Relaxed surfaces of Fe2TiLa2Ca2SbKO12 (P-1)

Miller indices refer to the conventional cell with roughly a = 5.5 Å, b = 5.5 Å, c = 19.1 Å, alpha = 99.6°, beta = 89.1°, gamma = 89.9°. A slab's termination, or an adsorbate's site, needn't be the most stable one. Unless it was free, the lattice is the bulk crystal's, which may come from another functional.

A (001) slab (4 Ca, 4 Fe, 2 K, 4 La, 24 O, 2 Sb and 2 Ti atoms, net moment 10 μB), relaxed in r2SCAN:
42
Lattice="5.499 0 0 0.0135 5.5224 0 0 0 32.4381" pbc="T T F"
K 3.029 2.526 7.823
Sb 0.177 5.441 8.248
O 0.151 1.836 8.434
O 3.794 5.108 8.478
O 0.711 5.007 10.175
O 2.665 2.273 10.4
Ca 0.366 2.639 10.501
Ca 3 5.369 10.529
O 4.64 1.261 12.013
O 4.222 3.993 12.009
Ti 3.081 2.429 12.14
Fe 0.293 5.191 12.241
O 1.88 0.857 12.595
O 1.529 3.609 12.563
La 0.345 2.247 14.245
O 3.453 2.486 14.233
O 5.44 5.232 14.229
La 3.036 5.004 14.254
O 1.87 0.836 15.923
O 1.501 3.6 15.927
Fe 3.064 2.41 16.219
Fe 0.322 5.171 16.219
O 4.628 1.22 16.511
O 4.259 3.984 16.515
O 2.676 2.334 18.205
La 0.285 2.573 18.193
O 0.702 5.11 18.209
La 3.107 5.338 18.184
O 4.248 3.963 19.843
O 4.599 1.211 19.875
Fe 0.35 5.151 20.197
Ti 3.048 2.391 20.298
O 1.907 0.827 20.429
O 1.489 3.559 20.425
Ca 0.264 2.181 21.937
Ca 3.142 4.973 21.909
O 3.463 2.547 22.038
O 5.432 5.335 22.263
O 0.478 2.984 24.004
O 2.348 5.234 23.96
Sb 0.466 4.901 24.191
K 3.1 2.294 24.615

A (101) slab (8 Ca, 8 Fe, 4 K, 8 La, 48 O, 4 Sb and 4 Ti atoms, net moment 20 μB), relaxed in r2SCAN with the first 34 atoms held:
84
Lattice="5.5224 0 0 2.3973 19.6297 0 0 0 28.0964" pbc="T T F"
O 0.612 4.587 12.22
La 5.028 14.107 12.154
O 1.168 0.837 12.294
Sb 2.532 4.756 12.282
O 2.509 13.975 12.556
O 3.956 0.728 12.725
O 4.031 11.632 12.692
Fe 2.431 15.995 12.709
O 2.353 18.014 12.861
Sb 5.455 7.605 13.135
O 6.819 11.523 13.123
O 1.853 7.773 13.197
La 5.357 17.883 13.263
Ti 5.532 0.302 13.766
Ca 2.656 9.739 13.911
O 4.004 15.966 13.939
O 2.794 4.09 14.082
O 5.041 9.362 14.122
Ca 2.581 1.857 14.28
Fe 5.218 11.437 14.282
O 6.764 15.863 14.293
O 5.259 13.45 14.467
O 5.691 1.876 14.622
O 3.991 19.188 14.802
La 2.273 13.358 14.87
K 5.405 4.453 14.973
O 6.768 19.111 15.168
Fe 5.199 15.268 15.36
O 3.63 11.425 15.553
K 2.595 6.453 15.748
O 6.407 11.348 15.918
La 2.602 17.178 15.851
O 2.31 9.03 16.098
O 5.139 17.086 16.253
Sb 5.386 9.357 7.904
O 1.76 9.481 7.911
O 7.098 13.329 8.042
O 4.984 11.316 8.52
Ca 2.635 11.378 8.556
Fe 5.492 13.15 8.933
O 4.984 15.015 9.16
O 7.009 17.098 9.193
La 2.478 14.942 9.426
O 5.118 8.794 9.744
O 4.523 1.03 10.108
K 2.462 7.987 10.095
Fe 5.379 16.707 10.086
O 3.646 12.905 10.305
La 2.495 18.679 10.554
O 2.256 10.549 10.742
O 6.396 12.886 10.65
O 5.036 18.6 10.777
Ca 5.336 10.695 10.902
Fe 2.965 0.976 11.128
O 3.665 16.236 11.161
Ca 5.338 2.633 11.544
O 2.906 2.929 11.454
Ti 2.472 12.1 11.607
O 6.35 16.063 11.602
O 5.288 6.939 15.015
Ca 5.474 8.923 16.206
O 3.625 14.733 16.405
Fe 5.261 19.056 16.467
O 3.032 1.539 16.639
Ca 5.396 1.09 16.754
Ti 2.727 10.652 16.91
O 6.445 14.558 16.899
La 5.274 12.5 17.62
O 3.662 19.077 17.662
O 0.647 2.922 17.766
Sb 2.562 3.115 17.803
O 4.251 10.248 17.814
O 2.304 12.393 17.894
O 6.532 18.685 17.91
Fe 2.675 14.368 18.003
La 5.366 16.233 18.499
O 2.354 16.383 18.457
O 4.301 14.211 18.97
Ti 2.743 18.26 19.079
O 2.886 2.289 19.523
Ca 3.069 0.067 19.631
O 4.321 17.768 19.902
O 7.619 19.459 20.226
K 5.585 2.492 20.275

A (101) slab (12 Ca, 12 Fe, 6 K, 12 La, 72 O, 6 Sb and 6 Ti atoms, net moment 30 μB), relaxed in r2SCAN with the first 33 atoms held:
126
Lattice="5.5224 0 0 2.3973 19.6297 0 0 0 33.3997" pbc="T T F"
O 5.691 1.876 14.622
O 3.991 19.188 14.802
La 2.273 13.358 14.87
K 5.405 4.453 14.973
O 6.768 19.111 15.168
Fe 5.199 15.268 15.36
O 3.63 11.425 15.553
K 2.595 6.453 15.748
O 6.407 11.348 15.918
La 2.602 17.178 15.851
O 2.31 9.03 16.098
O 5.139 17.086 16.253
Ca 5.42 9.049 16.44
O 3.634 14.673 16.428
Fe 5.18 19.098 16.438
O 2.959 1.544 16.599
O 5.207 6.816 16.638
Ca 5.345 1.167 16.809
O 6.393 14.569 16.782
Ti 2.469 10.604 16.954
O 0.625 3.133 17.523
La 5.041 12.653 17.458
Sb 2.545 3.302 17.586
O 3.579 19.012 17.597
O 2.522 12.521 17.859
O 4.044 10.178 17.996
Fe 2.444 14.541 18.012
O 6.367 18.904 18.028
O 2.366 16.56 18.164
Sb 5.469 6.151 18.438
O 1.31 10.07 18.427
O 1.866 6.319 18.5
La 5.37 16.429 18.566
Sb 5.379 9.44 7.823
O 1.754 9.547 7.878
O 7.119 13.376 8.036
Ca 2.64 11.426 8.549
O 4.983 11.388 8.486
Fe 5.509 13.203 8.917
O 4.972 15.051 9.118
O 7.028 17.124 9.162
La 2.491 14.98 9.433
O 5.065 8.848 9.644
K 2.436 8.041 10.064
Fe 5.397 16.719 10.054
O 4.496 1.057 10.174
O 3.658 12.935 10.325
O 6.408 12.948 10.649
La 2.489 18.686 10.563
O 2.213 10.603 10.734
O 5.043 18.599 10.742
Ca 5.324 10.72 10.85
Fe 2.962 0.918 11.202
O 3.71 16.265 11.171
Ca 5.312 2.608 11.641
Ti 2.471 12.145 11.605
O 6.394 16.058 11.552
O 2.918 2.861 11.706
O 1.138 0.782 12.239
La 5.031 14.142 12.167
O 0.579 4.563 12.304
Sb 2.497 4.733 12.327
O 2.557 14.027 12.607
O 4.025 11.585 12.68
Fe 2.46 16.012 12.709
O 3.91 0.591 12.83
O 2.329 18.011 12.885
Sb 5.447 7.681 13.127
O 1.823 7.897 13.052
O 6.83 11.605 13.153
La 5.325 17.879 13.208
Ti 0.046 0.265 13.78
Ca 2.653 9.83 13.883
O 3.994 16.008 13.987
Ca 2.576 1.941 14.218
O 2.752 4.222 14.195
O 5.035 9.365 14.162
Fe 5.228 11.456 14.235
O 6.759 15.864 14.314
O 5.223 13.462 14.492
Ti 2.427 18.444 19.03
Ca 2.643 8.297 19.197
O 5.012 7.975 19.277
O 4.002 14.493 19.269
O 2.793 2.599 19.389
Fe 5.26 9.961 19.545
Ca 2.61 0.377 19.614
O 6.766 14.42 19.645
O 5.308 11.998 19.794
O 0.198 0.362 19.945
La 2.268 11.891 20.122
K 5.43 2.917 20.246
O 3.958 17.67 20.184
O 5.314 5.542 20.439
O 6.737 17.567 20.425
Fe 5.196 13.772 20.662
K 2.612 5.038 20.778
O 3.613 9.969 20.775
O 6.415 9.789 21.142
La 2.548 15.669 21.212
Ca 5.472 7.534 21.512
O 2.273 7.585 21.637
O 4.997 15.533 21.632
O 3.658 13.126 21.703
Fe 5.243 17.527 21.766
O 3.067 0.024 21.937
Ca 7.812 19.185 22.055
Ti 2.739 9.234 22.228
O 6.485 13.145 22.187
La 5.285 11.072 22.834
O 0.663 1.395 23.044
O 3.714 17.637 23.048
Sb 2.574 1.618 23.086
O 4.297 8.892 23.096
O 2.232 10.926 23.178
O 6.58 17.136 23.16
Fe 2.688 12.88 23.307
O 2.403 14.878 23.783
La 5.377 14.729 23.86
O 4.312 12.703 24.276
Ti 2.769 16.762 24.41
O 2.905 0.806 24.811
Ca 5.469 18.211 24.864
O 4.343 16.282 25.245
O 7.593 17.947 25.527
K 5.595 0.995 25.566

A (02-1) slab (16 Ca, 16 Fe, 8 K, 16 La, 96 O, 8 Sb and 8 Ti atoms, net moment 40 μB), relaxed in r2SCAN with the first 70 atoms held:
168
Lattice="5.499 0 0 -0.6163 37.8688 0 0 0 26.4062" pbc="T T F"
La 2.721 2.016 11.622
O 0.374 6.07 11.553
La -0.27 20.954 11.622
O 2.059 24.803 11.581
O 3.474 7.863 11.677
Ca 5.133 13.267 11.711
Sb 5.009 29.938 11.714
Ca 2.203 32.205 11.714
Fe 0.007 0.051 11.823
O 5.125 2.042 11.846
Fe -0.02 4.03 11.768
K 2.493 10.585 11.828
O 2.061 16.997 11.783
Fe 2.448 18.986 11.823
Ti 2.469 23.061 11.771
K 2.403 27.386 11.818
O -0.229 35.93 11.799
Ca 2.693 5.766 11.931
Sb -0.113 8.034 11.931
Ti 2.427 14.91 11.874
O 2.835 20.975 11.863
Ca -0.236 24.704 11.935
Fe 4.916 33.941 11.877
La 5.166 17.018 12.024
O 1.422 30.108 11.968
La 2.176 35.956 12.024
O 2.837 13.168 12.064
O 4.523 31.901 12.093
O 5.304 11.198 12.552
O 0.903 22.663 12.944
O 1.565 0.371 13.008
O 1.584 3.706 12.959
O 0.869 14.805 13.039
O 0.889 19.299 13.011
O 1.005 33.731 13.065
O 3.59 23.226 13.341
O 4.342 4.283 13.367
O 3.627 15.382 13.447
O 3.646 18.717 13.398
O 3.706 37.658 13.396
O 3.692 34.294 13.462
O -0.092 7.89 13.854
O 2.374 5.92 14.342
O 0.072 25.056 14.313
La 0.045 2.071 14.382
La 2.419 21.001 14.383
O 3.173 26.849 14.438
Ti 2.784 4.178 14.532
Sb -0.175 11.054 14.475
Ca 2.518 13.322 14.475
Fe -0.322 23.016 14.529
Ca 4.831 32.253 14.472
O 1.76 35.982 14.543
Fe 2.763 0.102 14.583
O 3.15 2.091 14.624
K 2.718 8.503 14.579
Fe 5.231 15.058 14.638
O 0.086 17.046 14.56
Fe -0.295 19.037 14.583
O 4.824 21.027 14.607
K 2.192 29.571 14.588
Ti 2.126 33.895 14.635
Ca 0.079 5.821 14.695
O 1.737 11.225 14.729
Ca 2.392 24.752 14.692
Sb -0.414 27.019 14.692
La 2.49 17.073 14.784
O 2.536 32.154 14.825
La 4.865 36.003 14.785
O 4.838 13.018 14.854
O 4.527 4.001 8.072
O 3.47 18.837 8.109
O 3.421 22.955 8.074
O 3.825 34.101 8.136
O 3.908 37.778 8.072
O 3.544 15.135 8.162
Sb 0.023 11.226 8.296
O 2.295 5.69 8.694
La 5.422 1.932 8.87
La 2.551 20.911 8.861
O 1.771 35.894 8.95
O 2.934 2.006 9.037
Ti 2.961 4.068 9.027
O 1.84 11.267 8.967
O 0.014 24.856 9.048
K 2.594 8.726 9.058
O 0.09 16.971 9.051
Fe 5.066 18.874 9.119
O 5.003 20.927 9.101
Fe 4.975 22.964 9.068
O 3.111 26.747 9.125
K 2.163 29.39 9.111
Ca 4.765 32.189 9.128
Fe 2.299 37.807 9.069
Ca 0.159 5.609 9.234
O 4.969 9.663 9.216
Ca 2.683 13.252 9.173
Fe 5.071 15.049 9.174
La 2.496 16.974 9.196
Ca 2.318 24.645 9.184
Sb 5.033 26.829 9.205
Ti 2.339 33.942 9.164
La 4.913 35.947 9.226
O 2.367 32.119 9.252
O 4.958 12.94 9.398
O 4.95 30.097 9.784
O 1.194 0.255 10.138
O 1.15 3.678 10.122
O 1.286 19.22 10.171
O 1.337 22.593 10.178
O 0.497 33.782 10.189
O 1.343 14.799 10.273
O 3.848 4.254 10.633
O 4.057 18.717 10.738
O 4.087 23.092 10.749
O 3.269 34.23 10.741
O 3.305 37.646 10.685
O 4.035 15.308 10.799
O -0.326 26.841 11.141
O 4.921 30.115 15.265
O 1.176 3.78 15.607
O 1.154 0.371 15.668
O 1.29 19.311 15.721
O 1.326 22.727 15.665
O 0.508 33.864 15.658
O 1.363 14.834 15.774
O 3.868 4.289 16.133
O 4.098 23.175 16.217
O 3.258 34.364 16.228
O 3.309 37.737 16.236
O 4.061 15.41 16.285
O 4.017 18.833 16.268
O -0.355 26.86 16.622
O 0.253 6.148 17.009
La 2.715 2.114 17.211
Fe 0.14 4.039 17.232
Ca 2.528 5.836 17.233
O 0.242 9.425 17.19
Ca 5.052 13.479 17.172
La -0.319 21.01 17.181
Ti 2.256 23.015 17.243
O 2.228 24.838 17.154
Sb -0.438 30.128 17.201
Ca 2.277 32.312 17.223
Fe 0.146 0.214 17.287
K 2.617 10.362 17.349
Fe 2.296 19.15 17.337
Ca -0.17 24.768 17.278
K 2.432 27.567 17.295
O 1.484 30.209 17.281
Fe -0.381 33.992 17.338
O -0.409 36.029 17.305
O 5.121 2.118 17.355
O 3.371 7.821 17.44
Ti 2.251 15.02 17.38
O 2.277 17.082 17.37
O 4.581 32.101 17.358
La -0.211 17.156 17.536
O 2.824 21.063 17.456
La 2.043 36.046 17.545
O 2.917 13.398 17.712
Sb 5.188 7.862 18.11
O 1.668 3.953 18.245
O 1.741 0.251 18.297
O 0.684 15.087 18.334
O 0.687 19.178 18.334
O 0.77 22.856 18.27
O 1.174 34.002 18.332

A (010) slab (8 Ca, 8 Fe, 4 K, 8 La, 48 O, 4 Sb and 4 Ti atoms, net moment 20 μB), relaxed in r2SCAN with the first 33 atoms held:
84
Lattice="5.499 0 0 -0.3014 19.1853 0 0 0 27.4508" pbc="T T F"
O 1.32 15.666 11.484
Ti 2.784 4.922 11.739
Ca 0.079 6.571 11.664
O 4.007 16.281 11.796
La 0.045 2.815 11.894
O 3.15 2.87 12.13
Fe 2.763 0.896 12.377
O 2.075 18.107 12.623
La 5.18 18.163 12.859
O 1.218 4.696 12.957
Ti 2.441 16.055 13.014
Ca 5.146 14.406 13.089
O 3.905 5.311 13.269
O 1.204 1.377 13.507
O 2.851 14.359 13.453
K 2.507 11.769 13.59
O 3.488 9.054 13.833
O 3.961 0.857 13.974
O 0.387 7.261 13.968
Sb -0.099 9.259 14.06
O -0.182 12.479 14.219
O 0.882 16.119 14.182
Ca 2.707 7.015 14.386
Fe -0.007 5.274 14.475
O 3.64 16.749 14.503
La 2.734 3.259 14.62
O 5.139 3.317 14.838
Fe 0.02 1.344 15.101
O 0.099 18.556 15.364
La 2.504 18.614 15.583
O 1.598 5.124 15.7
Fe -0.254 16.599 15.728
Ca 2.532 14.858 15.816
O 3.753 4.328 8.116
K 2.514 10.804 8.148
O 3.786 0.224 8.728
O 3.442 8.249 8.657
Sb 5.356 8.424 8.771
O 0.328 6.367 8.901
O 5.081 11.224 8.906
Ca 2.644 6.187 8.969
Fe 5.31 4.506 9.094
La 2.891 2.418 9.173
O 3.503 15.722 9.257
O 5.327 2.427 9.418
Fe 5.384 0.409 9.712
O 0.105 17.668 9.886
La 2.503 17.724 10.051
O 1.658 4.258 10.232
Fe 5.053 15.801 10.255
Ca 2.635 14.023 10.536
O 1.61 0.876 10.707
O 4.407 4.78 10.745
O -0.023 8.59 10.703
Sb -0.118 11.723 10.715
O 1.828 11.942 10.691
O 4.964 13.77 10.759
K 2.749 9.239 11.148
O 4.382 0.459 11.348
O 2.431 6.639 11.382
O -0.053 9.394 16.003
O 4.381 5.673 16.125
Sb -0.12 12.62 16.14
O 1.596 1.773 16.199
O 1.794 12.801 16.282
O 4.854 14.614 16.296
K 2.739 10.118 16.56
O 4.307 1.418 16.765
O 2.519 7.458 16.809
Ca 0.131 7.397 16.929
O 1.37 16.528 16.926
Ti 2.55 5.668 17.188
O 4.045 17.206 17.244
La -0.024 3.693 17.381
O 3.124 3.774 17.698
Fe 2.585 1.879 17.828
O 1.067 5.677 18.229
O 2.363 19.058 18.213
La -0.289 19.15 18.296
Ca 5.019 15.522 18.515
Ti 2.229 17.083 18.498
O 0.961 2.044 18.792
O 2.995 15.713 19.276
O 0.624 17.279 19.376

A (10-1) slab (8 Ca, 8 Fe, 4 K, 8 La, 48 O, 4 Sb and 4 Ti atoms, net moment 20 μB), relaxed in r2SCAN with the first 36 atoms held:
84
Lattice="5.5224 0 0 2.4242 19.8021 0 0 0 28.0743" pbc="T T F"
Ca 2.656 15.97 11.784
La 2.946 4.311 12.131
O 1.853 13.927 12.233
O 5.041 15.764 12.163
Sb 5.455 13.752 12.271
O 3.63 18.272 12.267
O 6.407 18.404 12.617
Fe 5.543 2.419 12.674
O 1.58 6.237 12.732
O 4.357 6.368 13.082
O 6.134 10.714 13.115
Sb 2.532 10.889 13.077
La 2.617 0.528 13.218
O 2.946 8.876 13.185
O 0.098 0.632 13.627
Ca 5.331 8.671 13.565
O 1.594 3.054 13.728
Ti 2.469 18.331 13.889
O 2.31 16.543 14.01
O 4.353 3.156 14.082
Fe 2.769 7.038 14.161
Ca 5.42 16.742 14.289
La 5.714 5.101 14.694
O 2.794 11.292 14.954
O 4.044 18.529 14.997
O 2.728 5.24 15.083
K 2.595 14.178 15.094
O 1.168 7.586 15.186
Fe 2.788 3.226 15.303
O 6.832 18.668 15.419
O 2.848 1.212 15.523
K 5.405 12.075 15.511
O 3.956 7.725 15.608
O 5.207 14.962 15.652
La 5.385 1.35 15.911
Ca 2.581 9.511 16.317
Sb 2.438 9.264 7.896
O 6.066 9.026 7.996
O 4.428 4.932 8.054
Ca 5.265 7.053 8.409
O 2.925 7.367 8.415
Fe 2.917 5.401 8.999
O 4.562 1.37 9.137
La 5.562 3.441 9.46
O 2.596 3.501 9.687
O 2.691 9.899 9.731
O 1.104 5.832 9.899
K 2.548 12.723 9.917
Fe 2.931 1.524 10.109
K 5.366 10.514 10.209
O 7.003 17.25 10.286
O 5.037 19.388 10.287
O 3.881 6.004 10.539
O 5.143 13.175 10.491
La 2.405 19.442 10.499
Ca 2.576 7.963 10.928
O 1.199 1.692 11.221
Fe 5.438 17.644 11.181
O 5.664 8.056 11.274
Ti 5.565 6.27 11.461
O 3.917 1.859 11.716
O 5.456 4.187 11.778
Fe 5.262 19.242 16.4
O 1.208 3.316 16.479
Ti 5.703 7.911 16.715
O 5.484 9.665 16.678
O 4.031 3.502 16.901
Ca 2.653 17.671 17.122
O 5.353 5.89 17.233
La 2.861 5.926 17.362
O 7.411 15.651 17.35
O 1.195 0.078 17.505
Sb 5.527 15.385 17.516
O 5.014 17.379 17.511
O 1.744 7.904 17.747
O 3.976 0.219 17.85
Fe 5.734 4.022 17.941
La 2.85 2.293 18.607
O 1.834 4.416 18.842
O 5.327 2.289 18.948
Ti 0.312 0.389 19.111
Ca 5.482 18.559 19.416
O 7.71 18.562 19.617
O 1.892 0.602 20.011

A (110) slab (12 Ca, 12 Fe, 6 K, 12 La, 72 O, 6 Sb and 6 Ti atoms, net moment 30 μB), relaxed in r2SCAN with the first 44 atoms held:
126
Lattice="7.7838 0 0 -2.4206 19.0344 0 0 0 28.2574" pbc="T T F"
O 3.189 17.927 12.152
O -0.18 18.518 12.225
La 0.172 1.139 12.487
La 4.017 1.131 12.534
O 2.245 2.803 12.55
O 4.431 7.013 12.495
O 5.551 3.376 12.642
Ca -0.076 4.894 12.584
Ca 3.728 4.88 12.677
O 3.638 12.269 13.155
K 3.597 9.659 13.329
Sb -0.167 10.074 13.394
O 0.373 6.896 13.484
O 5.391 14.411 13.492
O -0.804 12.014 13.65
Ti 3.461 13.963 13.736
Fe -0.4 14.063 13.709
O -0.122 16.065 13.696
O 5.405 17.758 13.834
O 6.097 0.997 14.008
O 1.538 13.807 14.008
Fe -0.433 18.02 14.129
Fe 3.459 18.02 14.129
O 0.016 3.199 14.249
O 3.241 16.009 14.249
O 1.513 18.282 14.423
Fe 1.955 2.943 14.548
Ti 5.877 3.043 14.521
O 1.676 0.941 14.562
O 2.358 4.991 14.607
O 3.947 2.595 14.765
O 1.181 10.11 14.773
Sb 1.721 6.931 14.863
K 5.74 7.347 14.928
O 5.7 4.736 15.102
Ca 5.61 12.125 15.581
O 3.787 13.63 15.616
Ca 1.63 12.112 15.673
O -0.691 14.202 15.708
La 5.321 15.875 15.724
O 4.907 9.993 15.762
La 1.382 15.866 15.77
O -0.687 17.521 16.032
O 3.729 18.113 16.106
O 5.006 10.884 8.076
Ca 5.203 13.021 8.197
O 5.945 0.212 8.319
O 1.871 0.413 8.574
La 3.996 1.452 8.699
La -0.105 1.633 8.703
O 5.719 3.226 8.676
O -0.5 13.102 8.742
O 2.077 3.384 8.773
Ca 4.18 4.953 9.023
K -0.446 10.406 9.356
Sb 3.767 10.536 9.498
O 4.156 7.098 9.577
O 3.413 12.525 9.81
Ti -0.353 14.432 9.927
O 1.498 14.667 9.86
O 5.354 14.393 10.045
Fe 3.381 14.64 10.015
O 3.589 16.51 9.964
Fe -0.475 18.292 10.08
Fe 3.46 18.405 10.08
O 1.448 18.62 10.203
O -0.557 16.388 10.281
O -2.332 18.695 10.514
O 3.836 3.144 10.602
Ti 1.949 3.553 10.601
Fe 5.851 3.254 10.681
O 5.836 1.333 10.794
O 0.146 2.964 10.811
O 5.915 5.261 10.792
Sb 5.541 7.238 10.915
O 5.074 10.464 10.923
O 1.917 5.225 11.15
K 1.925 7.773 11.069
Ca 1.77 12.571 11.659
O -0.25 13.802 11.668
Ca 5.43 12.573 11.781
La 1.464 16.436 11.822
La 5.259 16.354 11.839
O 0.979 10.435 11.852
O 3.201 14.642 11.908
O 6.137 2.363 16.35
La 0.09 0.57 16.436
La 4.079 0.652 16.418
O 0.576 6.57 16.405
Ca 3.908 4.433 16.476
O 1.805 3.204 16.59
Ca -0.216 4.434 16.599
O -0.363 11.781 17.107
K -0.371 9.233 17.188
O 4.264 6.542 17.334
Sb 3.797 9.767 17.343
O 1.408 14.041 17.446
O 3.423 11.745 17.465
O 3.502 15.673 17.463
Fe 3.487 13.752 17.577
Ti -0.395 13.452 17.657
O 5.502 13.861 17.655
O 1.465 17.345 17.743
O 2.111 0.618 17.976
O 5.47 17.42 18.054
Fe 5.957 2.366 18.243
O 3.984 2.613 18.212
Fe 3.458 17.635 18.178
Fe -0.392 17.748 18.178
O 5.749 0.495 18.293
Ti 1.907 2.573 18.33
O 0.056 2.338 18.397
O 5.925 4.481 18.447
O 5.182 9.907 18.68
Sb 5.571 6.469 18.759
K 2 6.599 18.901
Ca 5.158 12.053 19.235
O 2.054 3.903 19.515
O -0.523 13.621 19.485
O 3.619 13.779 19.581
La 1.659 15.373 19.554
La 5.342 15.554 19.558
O -0.316 16.592 19.683
O 3.393 16.794 19.938
Ca 4.135 3.985 20.061
O 4.332 6.122 20.181

A (1-10) slab (12 Ca, 12 Fe, 6 K, 12 La, 72 O, 6 Sb and 6 Ti atoms, net moment 30 μB), relaxed in r2SCAN with the first 44 atoms held:
126
Lattice="7.8029 0 0 -1.9899 19.0842 0 0 0 27.1503" pbc="T T F"
O 2.2 0.781 11.609
O 5.57 0.203 11.681
La 1.801 17.638 12.031
La 5.655 17.636 11.984
O 3.588 15.951 12.119
Ca 5.904 13.885 12.172
O 0.263 15.404 12.152
Ca 2.095 13.893 12.26
O 1.779 6.666 12.445
K 5.752 9.087 12.651
Sb 1.829 8.687 12.83
O -0.041 4.308 12.852
O 6.197 6.535 13.019
O 1.406 11.881 12.966
O 5.499 2.682 13.106
Fe 1.931 4.689 13.105
Ti 5.796 4.782 13.062
O 6.303 11.89 13.137
O -0.018 1 13.278
O 3.891 4.956 13.361
O -0.29 17.809 13.517
Fe 1.926 0.738 13.575
Fe 5.827 0.738 13.575
O 2.152 2.751 13.633
O 5.774 15.604 13.79
O 3.87 0.476 13.872
O 3.362 8.67 14.014
Fe -0.069 15.871 14.046
O 4.166 17.878 14.044
O 3.468 14.025 14.131
Ti 3.869 15.778 14.088
O 0.456 8.679 14.184
Sb 0.033 11.873 14.32
O 1.903 16.252 14.298
K 3.913 11.473 14.499
O 0.083 13.894 14.705
Ca -0.233 6.667 14.89
O 6.077 4.609 15.031
O 1.599 5.156 14.998
Ca 3.761 6.675 14.978
La 0.061 2.922 15.119
La 4.01 2.924 15.167
O 1.652 0.694 15.541
O 6.084 1.273 15.47
O -0.185 18.47 7.784
O 4.074 14.87 8.231
O -0.238 15.449 8.266
La 5.906 17.088 8.347
La 1.64 17.188 8.308
K 1.816 8.573 8.644
Sb 5.85 8.19 8.843
Ca 5.783 13.468 8.841
Ca 2.378 13.349 8.863
O 3.83 4.094 9.104
O 5.424 11.293 9.098
O 2.466 11.147 9.218
O 5.617 6.302 9.306
O 3.916 0.211 9.425
O 1.744 2.283 9.382
Ti 1.974 4.298 9.357
Fe 5.79 4.264 9.373
O 1.93 6.105 9.394
Fe 1.928 0.428 9.495
O -0.087 4.304 9.493
O 3.762 17.377 9.48
Fe 5.798 0.319 9.797
O 5.897 2.235 9.76
O 7.749 0.007 9.887
O 4.269 8.705 9.984
O 1.906 15.302 9.972
Fe 3.878 15.419 10.145
O -0.552 8.409 10.153
O 0.129 17.332 10.22
Sb 4.023 10.834 10.336
O -0.222 13.475 10.263
Ti 0.021 15.291 10.251
O 5.836 15.635 10.416
O 3.948 13.469 10.634
K 0.072 10.951 10.724
Ca 3.755 6.207 10.824
Ca -0.059 6.234 10.904
La 0.069 2.437 11.22
La 3.913 2.418 11.214
O 2.17 4.161 11.206
O 5.458 4.536 11.219
O 4.206 16.024 15.931
O -0.308 16.399 15.944
La 1.793 18.123 15.93
La 5.752 18.142 15.937
Ca 1.921 14.326 16.246
Ca 5.91 14.353 16.327
K 1.79 9.609 16.426
O 5.717 7.091 16.516
O 3.828 4.925 16.734
Sb 5.642 9.726 16.814
O 1.733 3.228 16.931
Ti 1.841 5.268 16.899
O 2.084 7.085 16.887
Fe 5.787 5.141 17.005
O 2.414 12.151 16.997
O -0.044 5.258 17.178
O 5.396 11.855 17.166
O 3.906 1.469 17.263
Fe 5.857 1.157 17.353
O 3.768 18.325 17.391
Fe 1.924 1.048 17.656
O -0.064 1.265 17.726
O 5.903 3.183 17.67
O 1.949 16.256 17.657
O 4.048 14.258 17.845
O -0.068 14.455 17.756
Ti -0.112 16.262 17.793
Fe 3.875 16.296 17.777
O 0.118 18.277 17.768
O -0.604 9.413 17.933
O 5.834 16.466 18.046
O 4.241 9.267 18.052
Ca 3.882 7.092 18.309
Ca -0.516 7.211 18.288
Sb 3.815 12.37 18.307
K 0.046 11.987 18.506
La 0.222 3.372 18.843
La 3.759 3.472 18.803
O 2.1 5.111 18.884
O 5.591 5.69 18.92
O 2.047 2.09 19.367
